Relaxed surfaces of Y2GaSn (P21/m)

Miller indices refer to the conventional cell with roughly a = 6.0 Å, b = 4.2 Å, c = 8.7 Å, beta = 107.9°. A slab's termination, or an adsorbate's site, needn't be the most stable one. Unless it was free, the lattice is the bulk crystal's, which may come from another functional.

A (10-1) slab (4 Ga, 4 Sn and 8 Y atoms), relaxed in r2SCAN+rVV10:
16
Lattice="4.1187 0 0 0 8.9097 0 0 0 23.9705" pbc="T T F"
Y 3.089 3.253 7.814
Y 3.089 7.869 7.827
Sn 1.03 5.568 8.161
Ga 1.03 1.107 8.266
Ga 3.089 5.566 10.087
Sn 3.089 1.101 10.155
Y 1.03 3.415 10.726
Y 1.03 7.706 10.81
Y 3.089 1.01 13.244
Y 3.089 5.629 13.161
Sn 1.03 3.324 13.816
Ga 1.03 7.769 13.883
Ga 3.089 3.319 15.704
Sn 3.089 7.767 15.81
Y 1.03 5.466 16.144
Y 1.03 1.172 16.156

A (10-1) slab with Ga4Y4 beyond the crystal's formula (10 Ga, 6 Sn and 16 Y atoms), relaxed in r2SCAN+rVV10:
32
Lattice="4.1187 0 0 0 17.8194 0 0 0 23.9705" pbc="T T F"
Y 3.089 3.238 7.794
Y 3.089 7.903 7.839
Y 3.089 16.603 7.837
Y 3.089 12.327 7.87
Ga 1.03 1.033 8.202
Sn 1.03 5.575 8.154
Ga 1.03 10.091 8.271
Ga 1.03 14.473 8.421
Sn 3.089 1.071 10.093
Ga 3.089 5.564 10.081
Ga 3.089 14.476 10.074
Sn 3.089 10.041 10.154
Y 1.03 3.39 10.705
Y 1.03 7.722 10.819
Y 1.03 12.344 10.766
Y 1.03 16.602 10.791
Y 3.089 0.991 13.204
Y 3.089 5.612 13.152
Y 3.089 14.552 13.179
Y 3.089 9.945 13.266
Sn 1.03 3.294 13.816
Ga 1.03 7.771 13.889
Sn 1.03 12.264 13.878
Ga 1.03 16.678 13.896
Ga 3.089 16.681 15.549
Ga 3.089 3.243 15.7
Sn 3.089 7.76 15.817
Ga 3.089 12.302 15.768
Y 1.03 1.008 16.101
Y 1.03 5.432 16.132
Y 1.03 14.552 16.134
Y 1.03 10.096 16.176

A (10-1) slab with Ga4Y4 beyond the crystal's formula (6 Ga, 2 Sn and 8 Y atoms), relaxed in r2SCAN+rVV10:
16
Lattice="4.1187 0 0 0 8.9097 0 0 0 23.9705" pbc="T T F"
Y 3.089 3.405 7.85
Y 3.089 7.725 7.85
Ga 1.03 1.108 8.207
Ga 1.03 5.568 8.415
Sn 3.089 1.104 10.094
Ga 3.089 5.565 10.07
Y 1.03 3.413 10.741
Y 1.03 7.707 10.793
Y 3.089 1.012 13.23
Y 3.089 5.628 13.177
Sn 1.03 3.321 13.876
Ga 1.03 7.77 13.901
Ga 3.089 7.767 15.556
Ga 3.089 3.317 15.763
Y 1.03 1.02 16.121
Y 1.03 5.61 16.121

A (10-1) slab with Sn4Y4 beyond the crystal's formula (6 Ga, 10 Sn and 16 Y atoms), relaxed in r2SCAN+rVV10:
32
Lattice="4.1187 0 0 0 17.8194 0 0 0 23.9705" pbc="T T F"
Y 3.089 12.323 7.743
Y 3.089 7.71 7.788
Y 3.089 3.217 7.869
Sn 1.03 10.013 7.901
Y 3.089 16.832 7.851
Sn 1.03 5.486 8.206
Sn 1.03 14.567 8.156
Ga 1.03 1.112 8.351
Ga 3.089 5.543 10.144
Sn 3.089 10.013 10.103
Ga 3.089 14.494 10.092
Sn 3.089 1.097 10.228
Y 1.03 12.321 10.647
Y 1.03 3.399 10.789
Y 1.03 7.704 10.771
Y 1.03 16.626 10.841
Y 3.089 14.528 13.13
Y 3.089 5.631 13.199
Y 3.089 9.936 13.182
Y 3.089 1.013 13.323
Sn 1.03 12.238 13.743
Ga 1.03 7.792 13.826
Sn 1.03 3.322 13.868
Ga 1.03 16.66 13.879
Ga 3.089 12.223 15.62
Sn 3.089 7.848 15.764
Sn 3.089 16.587 15.814
Sn 3.089 3.321 16.07
Y 1.03 10.117 16.101
Y 1.03 14.322 16.12
Y 1.03 1.012 16.228
Y 1.03 5.625 16.182

A (10-1) slab with Sn4Y4 beyond the crystal's formula (2 Ga, 6 Sn and 8 Y atoms), relaxed in r2SCAN+rVV10:
16
Lattice="4.1187 0 0 0 8.9097 0 0 0 23.9705" pbc="T T F"
Y 3.089 3.376 7.791
Y 3.089 7.761 7.802
Sn 1.03 1.111 7.966
Sn 1.03 5.573 8.209
Sn 3.089 1.1 10.172
Ga 3.089 5.564 10.155
Y 1.03 3.397 10.711
Y 1.03 7.721 10.792
Y 3.089 5.614 13.178
Y 3.089 1.028 13.26
Sn 1.03 3.325 13.799
Ga 1.03 7.771 13.816
Sn 3.089 7.761 15.761
Sn 3.089 3.314 16.004
Y 1.03 1.049 16.18
Y 1.03 5.574 16.169
